Relaxed crystal structures

HfB (Pnma), relaxed in PBEsol:
{"group": "Pnma", "cell": {"a": 6.479, "b": 3.202, "c": 4.89}, "sites": [["Hf", "4c", 0.1776, 0.25, 0.1249], ["B", "4c", 0.0293, 0.25, 0.5943]]}
